Relaxed point defects in SnSe2O6 (Pa-3)

Each is one defect in a periodic cell, named by the atoms that it adds and removes. Nearby atoms may have rearranged, and its site needn't be the most stable one. Unless it was free, the lattice is the bulk crystal's, which may come from another functional.

As in place of one Se atom (AsO48Se15Sn8, charge -1), loosely relaxed in r2SCAN+rVV10:
72
Lattice="8.1533 8.1533 0 8.1533 0 -8.1533 0 8.1533 -8.1533" pbc="T T T"
Sn 12.244 12.242 -16.267
Sn 8.22 8.22 -16.242
O 12.14 11.841 -14.318
O 8.468 8.009 -14.226
Se 9.455 6.773 -13.559
As 10.843 10.852 -13.591
O 8.229 6.065 -12.573
O 10.142 12.158 -12.586
O 10.234 7.664 -12.342
O 11.843 10.134 -12.291
Sn 12.241 8.185 -12.214
Sn 8.19 12.245 -12.21
O 6.062 8.56 -12.074
O 12.652 14.298 -12.136
O 8.018 10.222 -11.898
O 14.288 12.33 -11.837
Se 6.83 9.523 -10.886
Se 13.588 13.579 -10.897
O 8.504 4.275 -10.249
O 3.76 8.237 -10.238
O 11.952 8.237 -10.174
O 7.831 8.303 -10.207
O 8.385 12.577 -10.172
O 12.346 12.661 -10.166
Se 9.539 5.399 -9.482
Se 10.88 9.413 -9.542
Se 2.779 9.47 -9.534
Se 9.51 13.602 -9.421
O 4.007 10.234 -8.64
O 12.003 10.202 -8.516
O 8.383 6.098 -8.427
O 10.136 8.4 -8.37
O 10.222 4.318 -8.345
O 2.085 8.5 -8.303
O 10.187 12.438 -8.347
O 8.461 14.344 -8.284
Sn 8.115 8.113 -8.188
Sn 12.203 12.212 -8.169
O 6.066 3.812 -8.028
O 6.097 7.785 -7.994
O 7.855 10.132 -7.994
O 6.133 12.021 -8.008
O 7.95 2.082 -7.876
O 12.489 6.135 -7.865
O 14.339 7.958 -7.912
O 4.185 6.059 -7.729
Se 6.758 10.875 -6.901
Se 6.764 2.768 -6.846
Se 5.392 6.81 -6.773
Se 13.587 6.884 -6.804
O 3.937 3.645 -6.155
O 8.351 7.93 -6.165
O 7.711 3.94 -6.068
O 4.395 8.019 -6.082
O 12.491 8.022 -6.117
O 7.863 11.913 -6.11
Se 9.4 6.772 -5.44
Se 10.858 10.865 -5.426
O 2.001 3.954 -4.48
O 8.252 6.134 -4.347
O 10.202 7.82 -4.35
O 3.652 2.002 -4.191
Sn 12.213 8.142 -4.1
Sn 8.137 12.205 -4.1
O 4.51 6.16 -3.962
O 6.131 8.421 -3.765
O 8.008 10.189 -3.811
O 6.162 4.195 -3.659
Se 5.449 5.442 -2.72
Se 6.894 9.497 -2.697
O 4.211 4.511 -1.989
O 7.997 8.398 -1.967

As in place of one Se atom (AsO48Se15Sn8, charge +1), loosely relaxed in r2SCAN+rVV10:
72
Lattice="8.1533 8.1533 0 8.1533 0 -8.1533 0 8.1533 -8.1533" pbc="T T T"
O 8.322 7.897 -14.284
O 11.603 12.436 -14.316
Se 9.519 6.878 -13.607
As 11.451 11.451 -13.004
O 12.444 10.148 -12.849
O 8.54 6.063 -12.469
O 10.207 8.063 -12.545
O 14.26 12.644 -12.165
O 7.708 10.236 -12.028
O 10.141 11.599 -12.02
O 6.072 8.244 -11.949
O 12.285 14.254 -11.823
Se 6.739 9.417 -10.88
Se 13.561 13.569 -10.891
O 11.979 8.682 -10.3
O 8.261 4.353 -10.237
O 7.938 8.395 -10.208
O 3.834 8.52 -10.243
O 12.637 12.29 -10.202
O 8.198 12.549 -10.241
Se 9.432 5.421 -9.566
Se 9.396 13.589 -9.55
Se 2.706 9.514 -9.432
Se 10.796 9.557 -9.428
O 10.237 4.273 -8.583
O 10.196 12.424 -8.599
O 8.401 6.101 -8.378
O 2.023 8.331 -8.4
O 10.16 8.307 -8.442
O 3.783 10.203 -8.261
O 11.881 10.207 -8.264
O 8.384 14.267 -8.344
Sn 8.124 8.122 -8.185
Sn 12.199 12.215 -8.153
O 12.543 6.063 -8.107
O 7.892 2.023 -7.981
O 4.338 6.073 -8.048
O 7.855 10.156 -8.003
O 6.099 7.926 -7.927
O 14.266 7.96 -7.928
O 6.062 3.846 -7.776
O 6.005 11.981 -7.614
Se 5.42 6.744 -6.89
Se 13.588 6.755 -6.914
Se 6.869 2.706 -6.791
Se 6.876 10.791 -6.747
O 8.296 7.853 -6.15
O 8.05 3.769 -6.099
O 3.596 4.01 -6.148
O 4.285 7.73 -6.073
O 12.427 7.706 -6.109
O 8.044 11.871 -6.097
Se 9.557 6.878 -5.518
Se 2.723 2.712 -5.431
O 4.021 1.999 -4.556
O 10.206 8.047 -4.439
O 8.699 5.999 -4.329
O 2.004 3.586 -4.136
Sn 8.072 4.08 -4.098
O 6.106 4.617 -4.088
Sn 4.054 8.078 -4.074
Sn 12.214 8.149 -4.105
Sn 8.155 12.203 -4.091
O 7.703 10.201 -3.879
O 6.065 8.199 -3.758
O 4.066 6.109 -3.55
Se 5.413 5.42 -2.74
Se 6.755 9.395 -2.715
O 4.607 4.071 -2.05
O 7.964 8.384 -2.039
Sn 4.082 4.05 -0.08
Sn 8.147 8.148 -0.005

As in place of one Se atom (AsO48Se15Sn8, atomic moments summing to 0.7 μB), relaxed in r2SCAN+rVV10:
72
Lattice="8.1533 8.1533 0 8.1533 0 -8.1533 0 8.1533 -8.1533" pbc="T T T"
Sn 8.204 8.2 -16.264
O 12.167 11.835 -14.34
O 8.473 8.016 -14.243
Se 9.46 6.785 -13.568
As 10.985 10.995 -13.437
O 8.255 6.078 -12.564
O 10.142 12.201 -12.56
O 10.237 7.723 -12.373
O 11.861 10.126 -12.251
O 6.078 8.557 -12.076
O 12.633 14.295 -12.128
O 8.052 10.229 -11.908
O 14.284 12.343 -11.868
Se 6.858 9.513 -10.894
Se 13.595 13.583 -10.903
O 8.48 4.285 -10.237
O 3.762 8.247 -10.233
O 11.949 8.227 -10.183
O 7.863 8.299 -10.213
O 8.382 12.571 -10.192
O 12.368 12.644 -10.169
Se 9.523 5.395 -9.465
Se 10.89 9.411 -9.525
Se 2.772 9.472 -9.536
Se 9.517 13.593 -9.434
O 3.992 10.235 -8.612
O 12.037 10.199 -8.53
O 8.388 6.1 -8.396
O 10.195 12.419 -8.378
O 10.223 4.301 -8.333
O 10.149 8.408 -8.348
O 2.073 8.518 -8.298
O 8.473 14.328 -8.291
Sn 8.118 8.122 -8.188
Sn 12.213 12.216 -8.163
O 6.08 3.846 -7.988
O 6.092 7.813 -8.005
O 7.863 10.148 -8.007
O 6.119 12.032 -8.005
O 7.93 2.064 -7.894
O 14.327 7.919 -7.932
O 12.459 6.11 -7.849
O 4.178 6.075 -7.733
Se 6.773 10.881 -6.908
Se 6.776 2.765 -6.843
Se 5.385 6.837 -6.787
Se 13.581 6.866 -6.805
O 3.933 3.644 -6.157
O 8.338 7.95 -6.158
O 7.799 3.892 -6.071
O 4.387 8.05 -6.077
O 12.496 8.009 -6.117
O 7.864 11.93 -6.118
Se 9.393 6.796 -5.447
Se 10.855 10.863 -5.427
O 2.002 3.953 -4.476
O 8.251 6.125 -4.354
O 10.199 7.821 -4.344
O 3.654 2.002 -4.192
Sn 8.133 4.1 -4.056
Sn 4.095 8.123 -4.053
Sn 12.217 8.149 -4.099
Sn 8.144 12.212 -4.101
O 4.503 6.119 -4.011
O 6.112 8.431 -3.778
O 7.995 10.193 -3.815
O 6.122 4.154 -3.684
Se 5.426 5.414 -2.755
Se 6.889 9.499 -2.699
O 4.172 4.502 -2.039
O 7.986 8.387 -1.986
Sn 4.095 4.091 -0.033
